Relaxed point defects in TlSbGe3Te5 (Cm)

Each is one defect in a periodic cell, named by the atoms that it adds and removes. Nearby atoms may have rearranged, and its site needn't be the most stable one. Unless it was free, the lattice is the bulk crystal's, which may come from another functional.

One interstitial Te atom (Ge15Sb5Te26Tl5, charge -2), relaxed in r2SCAN:
51
Lattice="-5.9867 0 9.4004 -7.6618 10.6607 -0.1201 -7.6618 -10.6607 -0.1201" pbc="T T T"
Tl -7.575 -6.279 -0.095
Tl -7.791 -2.253 -0.084
Tl -7.609 6.242 -0.058
Te -10.089 -4.402 0.817
Te -2.126 2.159 0.852
Te -9.857 8.475 0.886
Te -10.006 -0.105 0.998
Te -9.95 4.201 1.234
Sb -5.01 3.17 1.449
Sb -4.21 0.302 1.682
Sb -11.744 -2.27 1.837
Sb -12.073 2.057 1.827
Sb -4.341 -4.108 2.025
Te -14.014 -0.135 2.789
Te -13.983 4.218 2.769
Te -6.3 -1.995 2.872
Te -6.963 6.378 3.14
Te -7.19 2.196 3.235
Ge -16.048 1.934 3.667
Te -11.934 -6.125 3.909
Ge -8.375 -4.218 3.937
Ge -8.908 -0.136 4.011
Ge -8.815 4.378 3.951
Ge -8.848 8.577 3.957
Te -18.223 0.214 4.567
Te -10.524 -2.432 4.686
Te -10.788 1.885 4.739
Te -10.788 6.638 4.724
Te -9.527 -6.518 5.201
Ge -12.915 -0.026 5.375
Ge -12.889 4.206 5.45
Ge -13.513 -4.229 5.534
Ge -5.226 -2.062 5.519
Ge -5.63 2.445 5.503
Te -14.631 2.002 6.164
Te -14.606 6.478 6.211
Te -15.197 -2.056 6.39
Te -7.392 -0.085 6.471
Te -7.451 4.302 6.578
Ge -17.234 -0.034 7.358
Ge -9.421 1.978 7.411
Ge -17.133 -4.118 7.543
Ge -9.219 -2.1 7.687
Te -11.307 4.16 7.94
Ge -17.13 4.304 7.968
Te -18.972 -2.111 8.206
Te -11.152 -0.113 8.298
Te -18.956 2.168 8.275
Te -11.187 -4.276 8.394
Tl -13.762 2.071 9.257
Tl -13.647 10.615 9.277

One interstitial Te atom (Ge15Sb5Te26Tl5, charge -4), loosely relaxed in r2SCAN:
51
Lattice="-5.9867 0 9.4004 -7.6618 10.6607 -0.1201 -7.6618 -10.6607 -0.1201" pbc="T T T"
Tl -15.29 -0.104 -0.169
Tl -7.624 -6.394 -0.043
Tl -7.649 -1.946 -0.042
Tl -7.818 2.037 -0.008
Tl -7.633 6.341 0.079
Te -9.863 -4.195 0.65
Te -10.126 -0.132 0.933
Te -2.112 2.057 0.885
Te -10.108 4.206 0.905
Te -2.344 -2.011 1.336
Sb -11.783 -6.109 1.639
Sb -11.976 1.942 1.831
Sb -12.573 -3.325 2.046
Sb -4.394 -4.175 2.06
Sb -4.202 0.081 2.073
Te -6.238 -1.97 2.907
Te -14.153 -0.211 2.906
Te -13.97 4.218 2.853
Te -6.654 2.296 3.051
Te -7.405 6.36 3.308
Ge -16.081 1.725 3.675
Ge -8.117 -4.109 3.911
Te -9.79 -6.338 4.02
Ge -8.671 0.1 3.971
Ge -8.761 3.926 4.048
Ge -8.94 8.546 4.026
Te -10.737 -10.346 4.727
Ge -12.626 -3.153 4.742
Te -10.733 1.861 4.695
Te -10.787 6.447 4.791
Te -9.984 -2.287 4.925
Te -12.069 -5.701 5.524
Ge -13.005 4.172 5.527
Ge -13.324 -0.193 5.624
Ge -12.656 8.373 5.623
Ge -5.717 2.234 5.696
Te -14.92 2.099 6.277
Te -14.619 6.339 6.305
Te -15.285 -1.993 6.536
Te -7.355 0.031 6.498
Te -7.602 4.14 6.58
Ge -17.07 -0.104 7.591
Ge -9.575 6.425 7.606
Ge -9.495 -2.026 7.693
Ge -9.242 2.039 7.668
Ge -9.75 -6.347 7.879
Te -19.005 -2.126 8.021
Te -11.292 -0.059 8.273
Te -19.055 2.153 8.328
Te -11.293 4.269 8.356
Te -11.299 -4.115 8.619

One interstitial Te atom (Ge15Sb5Te26Tl5, charge +3, atomic moments summing to 0.6 μB), loosely relaxed in r2SCAN:
51
Lattice="-5.9867 0 9.4004 -7.6618 10.6607 -0.1201 -7.6618 -10.6607 -0.1201" pbc="T T T"
Tl -7.802 -2.067 -0.051
Tl -7.797 6.353 -0.089
Tl -0.107 -0.008 0.042
Tl -7.811 2.171 -0.005
Te -10.12 0.008 0.913
Te -10.145 4.274 0.926
Te -10.054 -4.199 0.983
Te -2.366 -2.175 1.105
Te -2.357 2.113 1.081
Sb -12.025 -6.394 1.943
Sb -12.108 -2.183 1.857
Sb -11.948 2.114 1.861
Sb -4.447 -4.202 1.968
Sb -4.367 -0.023 2.052
Te -14.036 -4.328 2.786
Te -6.546 -6.312 2.943
Te -6.409 -2.107 2.939
Te -14.144 -0.109 2.854
Te -6.371 2.078 2.91
Ge -8.794 -4.388 3.812
Ge -8.644 -0.101 3.815
Ge -8.778 4.355 3.845
Ge -8.831 8.602 3.87
Ge -8.937 -8.511 3.999
Te -10.273 2.073 4.459
Te -10.611 -2.094 4.646
Te -18.271 -0.076 4.572
Te -10.593 -6.371 4.676
Te -10.652 6.308 4.692
Ge -12.961 -0.594 5.266
Ge -13.112 4.848 5.25
Ge -13.22 -4.361 5.491
Ge -5.581 2.123 5.625
Ge -5.549 -2.042 5.661
Te -12.982 2.141 5.937
Te -14.932 -2.237 6.238
Te -7.316 4.22 6.323
Te -7.378 -4.158 6.403
Te -7.305 0.008 6.376
Te -15.653 2.289 6.529
Ge -17.333 -0.002 7.645
Ge -17.249 -4.246 7.693
Ge -9.673 -6.267 7.838
Ge -9.579 -2.112 7.845
Ge -9.52 2.164 7.924
Te -19.061 -2.222 8.275
Te -19.034 2.134 8.268
Te -11.453 -4.153 8.476
Te -11.265 -0.016 8.482
Te -11.244 4.282 8.505
Tl -13.829 -6.385 9.257

One interstitial Te atom (Ge15Sb5Te26Tl5, charge +1, atomic moments summing to 0.6 μB), loosely relaxed in r2SCAN:
51
Lattice="-5.9867 0 9.4004 -7.6618 10.6607 -0.1201 -7.6618 -10.6607 -0.1201" pbc="T T T"
Tl -7.797 -6.425 -0.068
Tl -7.829 -2.061 -0.065
Tl -7.789 6.335 -0.068
Tl -7.77 2.215 -0.016
Tl -0.119 -0.007 0.06
Te -9.99 -4.269 0.936
Te -10.084 0.026 0.886
Te -10.149 4.292 0.915
Te -2.354 -2.158 1.1
Te -2.405 2.112 1.057
Sb -12.019 -2.17 1.819
Sb -12.027 -6.362 1.911
Sb -11.987 2.107 1.914
Sb -4.457 -4.23 1.991
Sb -4.39 -0.026 2.027
Te -14.033 -4.271 2.792
Te -14.014 -0.082 2.781
Te -14.094 4.3 2.848
Te -6.369 2.108 2.914
Te -6.472 -2.138 2.954
Ge -8.751 -4.344 3.81
Ge -8.64 -0.09 3.813
Ge -8.733 4.31 3.867
Ge -8.892 8.58 3.887
Ge -8.995 -8.522 4.035
Te -10.361 2.081 4.505
Te -10.664 -6.363 4.622
Te -10.479 -2.174 4.574
Te -10.524 6.383 4.664
Te -10.692 10.581 4.698
Ge -12.887 -0.565 5.236
Ge -13.01 4.787 5.353
Ge -13.243 -4.293 5.492
Ge -5.535 2.131 5.625
Ge -5.585 -2.093 5.667
Te -13.187 2.062 6.062
Te -14.937 -2.141 6.22
Te -7.281 4.239 6.344
Te -7.383 -4.224 6.411
Te -7.302 -0.001 6.374
Te -15.84 2.3 6.57
Ge -17.34 -0.012 7.649
Ge -17.235 -4.218 7.68
Ge -9.722 -6.249 7.886
Ge -9.543 -2.121 7.881
Ge -9.528 2.155 7.867
Te -19.09 -2.232 8.264
Te -19.084 2.135 8.254
Te -11.259 -0.049 8.437
Te -11.236 4.324 8.385
Te -11.475 -4.137 8.489

One interstitial Te atom (Ge15Sb5Te26Tl5, charge -1, atomic moments summing to 0.6 μB), relaxed in r2SCAN:
51
Lattice="-5.9867 0 9.4004 -7.6618 10.6607 -0.1201 -7.6618 -10.6607 -0.1201" pbc="T T T"
Tl -7.586 -6.28 -0.114
Tl -7.76 -2.251 -0.086
Tl -7.568 6.224 -0.077
Te -9.724 -8.555 0.751
Te -10.04 -4.376 0.82
Te -9.84 8.471 0.92
Te -10.007 -0.103 0.995
Te -9.948 4.219 1.172
Sb -4.915 3.039 1.509
Sb -11.758 -2.27 1.834
Sb -4.078 0.102 1.811
Sb -12.051 2.071 1.869
Sb -11.986 6.476 1.909
Te -13.988 -0.118 2.8
Te -13.966 4.243 2.769
Te -6.261 -1.982 2.861
Te -6.995 6.424 3.118
Te -7.227 2.216 3.154
Ge -16.069 1.912 3.662
Te -12.036 -6.017 3.754
Ge -8.434 -4.218 3.949
Ge -8.853 4.405 3.941
Ge -8.918 -0.114 4.019
Ge -8.882 8.566 3.964
Te -18.217 0.205 4.564
Te -10.537 -2.39 4.701
Te -10.785 6.599 4.739
Te -10.774 1.925 4.761
Te -9.64 -6.516 5.093
Ge -12.933 0.003 5.41
Ge -5.715 2.454 5.433
Ge -13.59 -4.2 5.532
Ge -5.293 -2.057 5.527
Ge -12.919 4.235 5.48
Te -14.668 2.047 6.174
Te -14.655 6.484 6.224
Te -15.174 -2.052 6.371
Te -7.346 -0.028 6.436
Te -7.497 4.317 6.547
Ge -17.224 -0.014 7.486
Ge -9.401 1.959 7.484
Ge -17.123 -4.141 7.565
Ge -9.258 -2.106 7.688
Ge -17.097 4.289 7.888
Te -11.285 4.188 8.009
Te -18.95 -2.116 8.228
Te -11.136 -0.108 8.343
Te -18.929 2.172 8.27
Te -11.13 -4.278 8.368
Tl -13.727 2.027 9.212
Tl -13.612 10.592 9.259

One interstitial Te atom (Ge15Sb5Te26Tl5, charge -3, atomic moments summing to 0.6 μB), loosely relaxed in r2SCAN:
51
Lattice="-5.9867 0 9.4004 -7.6618 10.6607 -0.1201 -7.6618 -10.6607 -0.1201" pbc="T T T"
Tl -7.554 -6.317 -0.078
Tl -7.786 -2.24 -0.106
Tl -7.928 2.039 -0.102
Tl -7.578 6.213 -0.092
Te -10.058 -4.403 0.812
Te -2.153 2.176 0.792
Te -2.196 -2.165 0.97
Te -10.011 -0.115 0.999
Te -9.943 4.233 1.281
Sb -5.467 3.023 1.397
Sb -4.206 0.368 1.676
Sb -11.775 -2.318 1.809
Sb -12.067 2.068 1.876
Sb -4.343 -4.091 2.024
Te -14.031 -0.112 2.783
Te -13.968 4.255 2.75
Te -6.318 -1.973 2.867
Te -7 6.396 3.109
Te -7.228 2.113 3.433
Ge -16.075 1.999 3.736
Te -11.905 -6.321 3.785
Ge -8.372 -4.208 3.916
Ge -8.791 8.599 3.948
Ge -8.971 -0.194 4.049
Ge -8.802 4.416 4.002
Te -10.559 -10.398 4.703
Te -10.576 -2.492 4.667
Te -10.818 1.87 4.736
Te -10.784 6.686 4.707
Te -9.543 -6.447 5.253
Ge -13.352 -4.335 5.403
Ge -12.964 -0.056 5.388
Ge -5.234 -2.024 5.502
Ge -12.801 4.261 5.474
Ge -5.531 2.428 5.584
Te -14.603 2.034 6.168
Te -14.582 6.514 6.198
Te -15.133 -2.079 6.335
Te -7.422 -0.104 6.481
Te -7.393 4.341 6.586
Ge -17.154 -0.066 7.384
Ge -17.1 -4.146 7.522
Ge -9.385 2.019 7.46
Ge -9.243 -2.087 7.697
Te -11.23 4.265 7.86
Ge -17.107 4.309 8.006
Te -18.936 -2.12 8.195
Te -11.156 -0.077 8.283
Te -18.893 2.157 8.286
Te -11.196 -4.286 8.393
Tl -13.648 10.643 9.271

Tl in place of one Ge atom (Ge14Sb5Te25Tl6, charge +1), relaxed in r2SCAN:
50
Lattice="-5.9867 0 9.4004 -7.6618 10.6607 -0.1201 -7.6618 -10.6607 -0.1201" pbc="T T T"
Tl -7.797 -2.042 -0.12
Te -10.017 4.232 0.945
Te -10.042 -4.194 0.978
Te -2.275 -2.119 1.029
Te -2.294 2.168 1.02
Te -9.986 0.004 1.14
Sb -12.055 -2.148 1.893
Sb -12.065 2.165 1.865
Sb -11.988 6.474 1.941
Sb -11.969 -6.425 1.952
Sb -4.26 0.03 2.002
Te -14.004 -4.332 2.787
Te -14.049 -0.017 2.755
Te -14.002 4.303 2.781
Te -6.294 -2.116 2.925
Te -6.301 2.088 2.918
Ge -8.696 -8.567 3.747
Ge -8.719 8.474 3.758
Ge -8.772 -4.31 3.88
Ge -8.849 -0.02 3.871
Ge -8.764 4.233 3.888
Te -18.08 -0.032 4.402
Te -10.432 -6.466 4.641
Te -10.508 -2.201 4.707
Te -10.505 2.123 4.706
Te -10.453 6.385 4.659
Ge -13.058 -4.314 5.447
Ge -13.021 -0.061 5.408
Ge -13.065 4.214 5.44
Ge -5.487 -2.19 5.629
Ge -5.499 2.079 5.619
Te -14.742 -2.204 6.135
Te -14.744 2.071 6.115
Te -14.835 6.304 6.185
Te -7.181 4.204 6.311
Te -7.192 -0.086 6.357
Tl -17.003 -0.02 7.476
Ge -17.267 -4.276 7.732
Ge -9.524 -2.02 7.732
Ge -9.551 2.194 7.717
Ge -9.583 -6.281 7.888
Te -11.251 0.04 8.318
Te -11.257 -4.16 8.415
Te -19.05 -2.295 8.375
Te -18.996 2.315 8.369
Te -11.291 4.225 8.42
Tl -13.762 -6.24 9.274
Tl -13.804 2.089 9.251
Tl -13.801 6.354 9.257
Tl -6.048 0.113 9.356

Tl in place of one Ge atom (Ge14Sb5Te25Tl6, charge -1), relaxed in r2SCAN:
50
Lattice="-5.9867 0 9.4004 -7.6618 10.6607 -0.1201 -7.6618 -10.6607 -0.1201" pbc="T T T"
Tl -7.696 -6.388 -0.095
Tl -7.707 -2.158 -0.097
Tl -7.719 2.115 -0.117
Tl -7.699 6.369 -0.09
Tl -0.078 -0.003 -0.001
Te -9.965 -4.263 0.872
Te -9.991 -0.008 0.893
Te -9.964 4.248 0.879
Te -2.285 -2.166 1.063
Te -2.302 2.165 1.051
Sb -11.981 -6.378 1.844
Sb -11.999 -2.096 1.871
Sb -11.986 2.076 1.873
Sb -11.967 6.352 1.85
Sb -4.27 -0.007 2.043
Te -13.984 -0.02 2.635
Te -14.001 -4.252 2.784
Te -13.997 4.228 2.791
Te -6.29 -2.146 2.884
Te -6.302 2.125 2.873
Ge -8.74 -4.286 3.838
Ge -8.717 -0.009 3.827
Ge -8.758 4.264 3.828
Ge -8.802 -8.491 3.961
Ge -8.789 8.48 3.956
Te -10.526 -6.378 4.648
Te -10.419 -2.166 4.621
Te -18.159 -0.021 4.605
Te -10.426 2.124 4.618
Te -10.531 6.342 4.637
Ge -13.254 -4.297 5.533
Ge -13.257 4.283 5.533
Ge -5.472 -2.125 5.585
Tl -12.884 -0.025 5.649
Ge -5.467 2.108 5.575
Te -7.251 -4.224 6.334
Te -15.062 -2.33 6.335
Te -7.211 -0.014 6.288
Te -15.078 2.307 6.324
Te -7.235 4.185 6.326
Ge -17.135 -4.191 7.605
Ge -17.192 0.019 7.61
Ge -17.127 4.212 7.581
Ge -9.502 -2.146 7.812
Ge -9.515 2.166 7.812
Te -18.917 -2.139 8.207
Te -18.921 2.115 8.202
Te -11.267 -4.248 8.353
Te -11.289 4.216 8.352
Te -11.193 -0.02 8.481

Tl in place of one Sb atom (Ge15Sb4Te25Tl6, charge -2), relaxed in r2SCAN:
50
Lattice="-5.9867 0 9.4004 -7.6618 10.6607 -0.1201 -7.6618 -10.6607 -0.1201" pbc="T T T"
Tl -7.705 -6.382 -0.088
Tl -7.689 -2.113 -0.103
Tl -7.71 2.103 -0.112
Tl -7.701 6.362 -0.101
Tl -0.103 -0.01 0.019
Te -9.994 -4.261 0.919
Te -9.997 4.266 0.944
Te -2.24 -2.199 0.991
Te -9.94 -0.006 0.953
Te -2.24 2.193 0.999
Sb -11.972 -6.41 1.9
Sb -11.96 -2.11 1.883
Sb -11.954 2.096 1.893
Sb -11.981 6.401 1.916
Tl -4.416 -0.001 1.996
Te -13.965 -4.266 2.775
Te -13.999 -0.02 2.753
Te -13.969 4.225 2.781
Te -6.553 -2.267 2.952
Te -6.584 2.262 2.952
Ge -8.721 -4.199 3.847
Ge -8.769 -0.002 3.829
Ge -8.702 4.19 3.844
Ge -8.85 -8.569 3.885
Ge -8.859 8.564 3.886
Te -10.504 2.124 4.648
Te -10.559 -6.464 4.66
Te -10.506 -2.157 4.657
Te -18.142 -0.018 4.695
Te -10.576 6.446 4.668
Ge -13.131 -4.27 5.469
Ge -13.112 -0.018 5.477
Ge -13.14 4.244 5.467
Ge -5.537 -2.185 5.554
Ge -5.56 2.172 5.551
Te -14.844 -2.162 6.212
Te -14.868 2.111 6.205
Te -7.248 -0.012 6.331
Te -7.231 -4.329 6.353
Te -7.253 4.294 6.377
Ge -17.204 0.028 7.521
Ge -17.202 -4.242 7.623
Ge -17.184 4.28 7.633
Ge -9.494 -2.086 7.752
Ge -9.453 2.117 7.767
Te -18.927 -2.133 8.237
Te -11.274 -0.008 8.193
Te -18.914 2.118 8.214
Te -11.224 -4.255 8.328
Te -11.215 4.214 8.331

Tl in place of one Te atom (Ge15Sb5Te24Tl6, charge +1), relaxed in r2SCAN:
50
Lattice="-5.9867 0 9.4004 -7.6618 10.6607 -0.1201 -7.6618 -10.6607 -0.1201" pbc="T T T"
Tl -7.712 -6.378 -0.067
Tl -7.722 6.404 -0.072
Tl -7.766 -2.167 0.012
Tl -7.746 2.112 -0.019
Te -10.037 -0.003 0.909
Te -9.973 4.305 0.945
Te -10.048 -4.296 0.956
Te -2.291 -2.069 1.091
Te -2.368 2.159 1.065
Sb -12.056 -2.144 1.851
Sb -12.01 2.173 1.921
Sb -11.95 6.416 1.875
Sb -12.046 -6.38 1.95
Sb -4.214 -0.098 2.066
Te -14.069 0.002 2.676
Te -14.09 -4.255 2.797
Te -14.002 4.288 2.792
Te -6.255 -2.159 3.008
Te -6.41 2.158 3.013
Ge -9.064 -0.114 3.79
Ge -8.456 3.994 3.808
Ge -8.779 -8.496 3.903
Ge -8.701 -4.278 3.915
Ge -8.808 8.563 3.905
Te -18.185 0.033 4.569
Te -10.554 2.088 4.585
Te -10.512 -6.376 4.676
Te -10.578 -2.214 4.712
Te -10.605 6.449 4.684
Ge -12.729 8.125 5.432
Ge -13.193 -4.208 5.492
Ge -13.214 -0.025 5.452
Ge -13.151 4.177 5.483
Ge -12.782 -8.32 5.652
Tl -7.25 0.384 5.948
Te -14.918 2.081 6.227
Te -14.789 6.31 6.222
Te -14.795 -6.412 6.251
Te -14.93 -2.131 6.264
Ge -9.586 -2.017 7.581
Ge -17.188 0.047 7.632
Ge -17.109 4.351 7.648
Ge -17.17 -4.282 7.68
Ge -9.574 2.087 7.877
Te -18.924 2.21 8.136
Te -18.911 -2.167 8.235
Te -11.177 -4.174 8.333
Te -11.356 -0.029 8.331
Te -11.298 4.197 8.359
Tl -6.082 0.112 9.237

Tl in place of one Te atom (Ge15Sb5Te24Tl6, charge +3), relaxed in r2SCAN:
50
Lattice="-5.9867 0 9.4004 -7.6618 10.6607 -0.1201 -7.6618 -10.6607 -0.1201" pbc="T T T"
Tl -7.74 -6.397 -0.065
Tl -7.727 2.138 -0.059
Tl -7.739 6.416 -0.095
Tl -7.751 -2.176 0.003
Te -10.024 -4.29 0.992
Te -9.973 4.27 0.992
Te -2.346 -2.097 1.126
Te -9.928 -0.009 1.087
Te -2.392 2.131 1.112
Sb -12.035 -6.341 1.87
Sb -12.058 -2.138 1.881
Sb -4.336 -0.041 1.949
Sb -12.048 2.157 1.89
Sb -11.952 6.352 1.901
Te -14.082 -0.011 2.704
Te -14.055 -4.238 2.803
Te -13.986 4.219 2.784
Te -6.337 -2.205 3.029
Te -6.399 2.195 3.019
Ge -9.132 0.007 3.692
Ge -8.755 -4.106 3.849
Ge -8.608 4.063 3.815
Ge -8.831 -8.513 3.942
Ge -8.797 8.56 3.966
Te -10.604 -2.162 4.646
Te -10.573 2.141 4.64
Te -10.598 -6.401 4.695
Te -18.157 0.005 4.654
Te -10.554 6.394 4.714
Ge -13.26 0.001 5.443
Ge -12.715 8.039 5.449
Ge -12.796 -8.053 5.484
Ge -13.146 -4.155 5.462
Ge -13.161 4.153 5.467
Tl -6.829 -0.03 5.621
Te -14.782 -6.337 6.242
Te -14.931 2.091 6.243
Te -14.767 6.32 6.201
Te -14.909 -2.139 6.282
Ge -17.272 0.056 7.399
Ge -17.146 -4.218 7.674
Ge -17.124 4.299 7.663
Ge -9.524 -2.095 7.847
Ge -9.554 2.119 7.847
Te -18.902 -2.144 8.2
Te -18.896 2.17 8.199
Te -11.187 -4.233 8.386
Te -11.322 -0.038 8.447
Te -11.268 4.228 8.365
Tl -6.124 0.066 9.327

Tl in place of one Te atom (Ge15Sb5Te24Tl6, charge -1), loosely relaxed in r2SCAN:
50
Lattice="-5.9867 0 9.4004 -7.6618 10.6607 -0.1201 -7.6618 -10.6607 -0.1201" pbc="T T T"
Tl -7.79 -2.013 -0.076
Tl -7.713 6.423 -0.1
Tl -7.714 2.15 -0.05
Tl -9.998 0.176 0.835
Te -9.968 -4.285 0.92
Te -9.968 4.249 0.92
Te -2.292 -2.121 1.064
Te -2.343 2.162 1.06
Sb -11.831 -2.001 1.756
Sb -11.912 6.455 1.9
Sb -4.399 4.258 2.031
Sb -4.259 -0.001 2.073
Sb -11.951 2.229 2.105
Te -13.978 0.008 2.761
Te -14.033 4.296 2.815
Te -6.267 -2.178 2.887
Te -6.342 2.059 2.921
Te -6.502 6.289 2.955
Ge -9.001 -0.004 3.712
Ge -8.585 4.388 3.796
Ge -8.738 8.521 3.845
Ge -8.767 -8.53 3.905
Ge -8.882 -4.26 3.9
Te -18.139 -0.028 4.59
Te -10.44 6.381 4.638
Te -10.547 -6.412 4.696
Te -10.614 -2.178 4.709
Te -10.528 2.061 4.679
Ge -13.133 -0.007 5.431
Ge -13.17 -4.311 5.455
Ge -13.201 4.262 5.495
Ge -5.506 -2.166 5.623
Ge -5.489 2.037 5.635
Te -14.887 -2.162 6.237
Te -14.91 2.117 6.234
Te -7.263 -4.31 6.339
Te -7.249 -0.094 6.268
Te -7.218 4.163 6.366
Ge -17.042 -0.053 7.511
Ge -17.226 4.264 7.635
Ge -17.158 -4.242 7.656
Ge -9.556 -2.063 7.711
Ge -9.52 2.188 7.811
Te -18.88 -2.149 8.197
Te -18.834 2.038 8.202
Te -11.311 -4.22 8.389
Te -11.256 -0.008 8.377
Te -11.273 4.262 8.377
Tl -13.644 -6.449 9.269
Tl -6.061 0.016 9.339

Tl in place of one Te atom (Ge15Sb5Te24Tl6, charge -3), relaxed in r2SCAN:
50
Lattice="-5.9867 0 9.4004 -7.6618 10.6607 -0.1201 -7.6618 -10.6607 -0.1201" pbc="T T T"
Tl -7.737 -6.38 -0.094
Tl -15.291 0.035 -0.067
Tl -7.779 2.078 -0.075
Tl -7.755 6.395 -0.083
Tl -7.757 -2.136 -0.046
Te -9.936 -4.283 0.912
Te -9.915 4.28 0.908
Te -10.005 -0.023 0.956
Te -2.24 -2.09 1.123
Te -2.297 2.13 1.076
Sb -11.894 -6.374 1.913
Sb -12.36 -1.915 1.879
Sb -4.352 -0.018 1.921
Sb -12.283 1.943 1.907
Sb -11.871 6.38 1.883
Te -14.036 -4.237 2.789
Te -13.984 4.256 2.776
Te -6.26 -2.142 2.911
Tl -14.315 0.02 2.892
Te -6.291 2.123 2.902
Ge -8.732 -8.667 3.769
Ge -8.72 8.638 3.752
Ge -8.83 -4.243 3.879
Ge -8.779 0.01 3.912
Ge -8.825 4.254 3.867
Te -18.185 -0.026 4.527
Te -10.494 -6.357 4.642
Te -10.516 6.34 4.649
Te -10.492 2.118 4.706
Te -10.472 -2.116 4.768
Ge -13.094 4.288 5.449
Ge -13.143 -4.273 5.464
Ge -13.157 -0.029 5.504
Ge -5.4 -2.124 5.622
Ge -5.457 2.118 5.591
Te -14.852 2.134 6.25
Te -7.158 -4.265 6.327
Te -14.846 -2.17 6.29
Te -7.183 4.23 6.327
Te -7.148 -0.017 6.396
Ge -9.57 -2.085 7.536
Ge -17.112 0.039 7.613
Ge -9.597 2.147 7.63
Ge -17.125 -4.247 7.715
Ge -17.07 4.296 7.698
Te -11.356 -0.025 8.147
Te -18.9 -2.128 8.2
Te -18.856 2.121 8.207
Te -11.19 -4.271 8.346
Te -11.244 4.249 8.373

Tl in place of one Te atom (Ge15Sb5Te24Tl6, charge +2, atomic moments summing to 0.5 μB), relaxed in r2SCAN:
50
Lattice="-5.9867 0 9.4004 -7.6618 10.6607 -0.1201 -7.6618 -10.6607 -0.1201" pbc="T T T"
Tl -7.729 -6.395 -0.065
Tl -7.733 6.417 -0.076
Tl -7.771 -2.159 0.013
Tl -7.75 2.139 -0.038
Te -10.033 -4.292 0.968
Te -10.007 0.003 0.956
Te -9.983 4.3 0.974
Te -2.333 -2.09 1.097
Te -2.381 2.152 1.073
Sb -12.034 -6.355 1.919
Sb -12.043 -2.161 1.874
Sb -12.04 2.178 1.906
Sb -11.952 6.376 1.909
Sb -4.269 -0.063 2.036
Te -14.074 -0.008 2.707
Te -14.065 -4.256 2.799
Te -14.001 4.267 2.788
Te -6.286 -2.166 3.018
Te -6.4 2.18 3.002
Ge -9.114 -0.049 3.699
Ge -8.547 4.039 3.813
Ge -8.788 -8.511 3.915
Ge -8.721 -4.205 3.902
Ge -8.793 8.566 3.934
Te -10.588 -2.183 4.649
Te -18.154 0.015 4.598
Te -10.568 2.118 4.605
Te -10.544 -6.387 4.681
Te -10.578 6.422 4.684
Ge -12.717 8.107 5.443
Ge -13.17 -4.198 5.481
Ge -13.249 -0.015 5.456
Ge -13.156 4.172 5.479
Ge -12.776 -8.185 5.552
Tl -6.961 0.083 5.697
Te -14.786 -6.399 6.24
Te -14.933 2.088 6.236
Te -14.774 6.333 6.207
Te -14.929 -2.141 6.266
Ge -17.221 0.046 7.564
Ge -17.164 -4.249 7.686
Ge -17.126 4.334 7.653
Ge -9.556 -2.061 7.784
Ge -9.567 2.108 7.857
Te -18.91 -2.159 8.204
Te -18.913 2.198 8.158
Te -11.206 -4.202 8.358
Te -11.348 -0.026 8.429
Te -11.294 4.217 8.369
Tl -6.097 0.086 9.327

Tl in place of one Te atom (Ge15Sb5Te24Tl6, charge -2, atomic moments summing to 0.5 μB), loosely relaxed in r2SCAN:
50
Lattice="-5.9867 0 9.4004 -7.6618 10.6607 -0.1201 -7.6618 -10.6607 -0.1201" pbc="T T T"
Tl -7.735 -6.381 -0.093
Tl -7.755 -2.156 -0.069
Tl -15.305 0.03 -0.12
Tl -7.749 2.114 -0.071
Tl -7.754 6.396 -0.094
Te -9.942 -4.299 0.896
Te -9.965 -0.019 0.949
Te -9.898 4.293 0.917
Te -2.262 -2.088 1.116
Te -2.301 2.121 1.088
Sb -12.285 -1.963 1.773
Sb -11.927 -6.38 1.884
Sb -4.315 -0.012 1.948
Sb -12.212 1.964 1.918
Sb -11.885 6.366 1.885
Te -14.019 -4.246 2.77
Te -13.96 4.244 2.767
Te -6.281 -2.157 2.903
Tl -14.268 -0.025 2.901
Te -6.311 2.128 2.911
Ge -8.802 -8.603 3.831
Ge -8.766 8.628 3.764
Ge -8.805 -4.259 3.86
Ge -8.786 -0.004 3.913
Ge -8.803 4.262 3.871
Te -10.488 -6.401 4.634
Te -18.194 -0.014 4.562
Te -10.475 -2.145 4.732
Te -10.492 2.104 4.709
Te -10.521 6.349 4.664
Ge -13.09 4.287 5.44
Ge -13.165 -4.225 5.462
Ge -5.452 -2.137 5.578
Ge -13.221 0.028 5.551
Ge -5.485 2.128 5.582
Te -7.173 -4.282 6.312
Te -14.882 -2.149 6.279
Te -14.877 2.146 6.28
Te -7.197 4.26 6.321
Te -7.17 -0.014 6.391
Ge -9.574 -2.103 7.536
Ge -17.099 0.066 7.64
Ge -9.589 2.148 7.606
Ge -17.102 -4.27 7.673
Ge -17.067 4.302 7.725
Te -18.861 -2.137 8.24
Te -11.318 -0.024 8.21
Te -11.2 -4.275 8.349
Te -18.842 2.134 8.283
Te -11.238 4.249 8.36
